Relaxed surfaces of Co5Pd10B (I4)

Miller indices refer to the conventional cell with roughly a = 6.1 Å, c = 11.5 Å. A slab's termination, or an adsorbate's site, needn't be the most stable one. Unless it was free, the lattice is the bulk crystal's, which may come from another functional.

A (001) slab (2 B, 10 Co and 20 Pd atoms, net moment 26.4 μB), relaxed in r2SCAN with the first 16 atoms held:
32
Lattice="6.1793 0 0 0 6.1793 0 0 0 23.7008" pbc="T T F"
Pd 0 0 5.919
Pd 2.472 1.234 5.925
Pd 4.945 2.472 5.925
Pd 1.234 3.707 5.925
Pd 3.707 4.945 5.925
Co 4.329 0.613 7.611
Co 0.613 1.85 7.611
Co 3.09 3.09 7.583
Co 5.566 4.329 7.611
Co 1.85 5.566 7.611
Pd 0 0 9.407
Pd 2.426 1.172 9.486
Pd 5.007 2.426 9.486
Pd 1.172 3.753 9.486
Pd 3.753 5.007 9.486
B 3.09 3.09 9.63
Pd 4.338 0.608 11.559
Pd 0.608 1.841 11.559
Pd 5.571 4.338 11.559
Pd 1.841 5.571 11.559
Pd 3.09 3.09 11.699
Co 0 0 13.313
Co 2.449 1.165 13.321
Co 5.015 2.449 13.321
Co 1.165 3.73 13.321
Co 3.73 5.015 13.321
Pd 3.09 3.09 14.903
Pd 4.278 0.67 15.155
Pd 0.67 1.901 15.155
Pd 5.509 4.278 15.155
Pd 1.901 5.509 15.155
B 0 0 15.395

A (001) slab with H2O added as an adsorbate (2 B, 10 Co, 2 H, 1 O and 20 Pd atoms, net moment 26.6 μB), relaxed in r2SCAN with the first 16 atoms held:
35
Lattice="6.1793 0 0 0 6.1793 0 0 0 23.7008" pbc="T T F"
Pd 0 0 5.919
Pd 2.472 1.234 5.925
Pd 4.945 2.472 5.925
Pd 1.234 3.707 5.925
Pd 3.707 4.945 5.925
Co 4.329 0.613 7.611
Co 0.613 1.85 7.611
Co 3.09 3.09 7.583
Co 5.566 4.329 7.611
Co 1.85 5.566 7.611
Pd 0 0 9.407
Pd 2.426 1.172 9.486
Pd 5.007 2.426 9.486
Pd 1.172 3.753 9.486
Pd 3.753 5.007 9.486
B 3.09 3.09 9.63
Pd 4.338 0.601 11.573
Pd 0.599 1.845 11.583
Pd 5.58 4.341 11.561
Pd 1.839 5.584 11.569
Pd 3.086 3.095 11.687
Co 2.488 1.195 13.322
Co 4.969 2.486 13.327
Co 1.194 3.726 13.325
Co 3.722 4.975 13.327
Co 6.172 6.169 13.319
Pd 3.098 3.096 15.003
Pd 4.289 0.654 15.146
Pd 0.657 1.89 15.109
Pd 1.909 5.534 15.137
Pd 5.539 4.272 15.165
B 0.006 6.17 15.421
H 2.268 2.064 17.488
O 2.653 2.951 17.466
H 1.889 3.542 17.496

A (001) slab with H2O added as an adsorbate (2 B, 10 Co, 2 H, 1 O and 20 Pd atoms, net moment 26.5 μB), relaxed in r2SCAN with the first 16 atoms held:
35
Lattice="6.1793 0 0 0 6.1793 0 0 0 23.7008" pbc="T T F"
B 0 0 5.797
Pd 4.278 0.668 6.041
Pd 0.668 1.902 6.041
Pd 5.511 4.278 6.041
Pd 1.902 5.511 6.041
Pd 3.09 3.09 6.274
Co 0 0 7.88
Co 2.452 1.174 7.872
Co 5.006 2.452 7.872
Co 1.174 3.727 7.872
Co 3.727 5.006 7.872
Pd 3.09 3.09 9.51
Pd 4.334 0.604 9.63
Pd 0.604 1.845 9.63
Pd 5.576 4.334 9.63
Pd 1.845 5.576 9.63
B 3.086 3.092 11.576
Pd 2.435 1.171 11.72
Pd 5.005 2.428 11.719
Pd 1.162 3.744 11.718
Pd 3.748 5.013 11.706
Pd 0.006 6.178 11.756
Co 4.332 0.591 13.584
Co 0.611 1.848 13.571
Co 3.092 3.134 13.618
Co 5.543 4.339 13.583
Co 1.871 5.552 13.583
Pd 2.476 1.255 15.247
Pd 0.025 0.003 15.259
Pd 4.946 2.453 15.264
Pd 1.205 3.703 15.269
Pd 3.696 4.935 15.327
H 4.279 0.198 17.631
O 4.175 5.42 17.73
H 5.08 5.087 17.776

A (001) slab with NH3 added as an adsorbate (2 B, 10 Co, 3 H, 1 N and 20 Pd atoms, net moment 26.4 μB), relaxed in r2SCAN with the first 16 atoms held:
36
Lattice="6.1793 0 0 0 6.1793 0 0 0 23.7008" pbc="T T F"
Pd 0 0 5.919
Pd 2.472 1.234 5.925
Pd 4.945 2.472 5.925
Pd 1.234 3.707 5.925
Pd 3.707 4.945 5.925
Co 4.329 0.613 7.611
Co 0.613 1.85 7.611
Co 3.09 3.09 7.583
Co 5.566 4.329 7.611
Co 1.85 5.566 7.611
Pd 0 0 9.407
Pd 2.426 1.172 9.486
Pd 5.007 2.426 9.486
Pd 1.172 3.753 9.486
Pd 3.753 5.007 9.486
B 3.09 3.09 9.63
Pd 4.331 0.598 11.585
Pd 0.593 1.836 11.574
Pd 5.58 4.338 11.576
Pd 1.835 5.584 11.568
Pd 3.084 3.091 11.683
Co 2.466 1.211 13.324
Co 4.972 2.489 13.32
Co 1.214 3.708 13.324
Co 3.693 4.967 13.33
Co 6.178 6.172 13.322
Pd 3.083 3.098 15.035
Pd 4.281 0.651 15.129
Pd 0.638 1.902 15.128
Pd 5.532 4.287 15.142
Pd 1.898 5.55 15.138
B -0.001 0.002 15.441
N 3.105 3.001 17.31
H 2.67 2.139 17.615
H 4.057 3.035 17.654
H 2.586 3.787 17.683
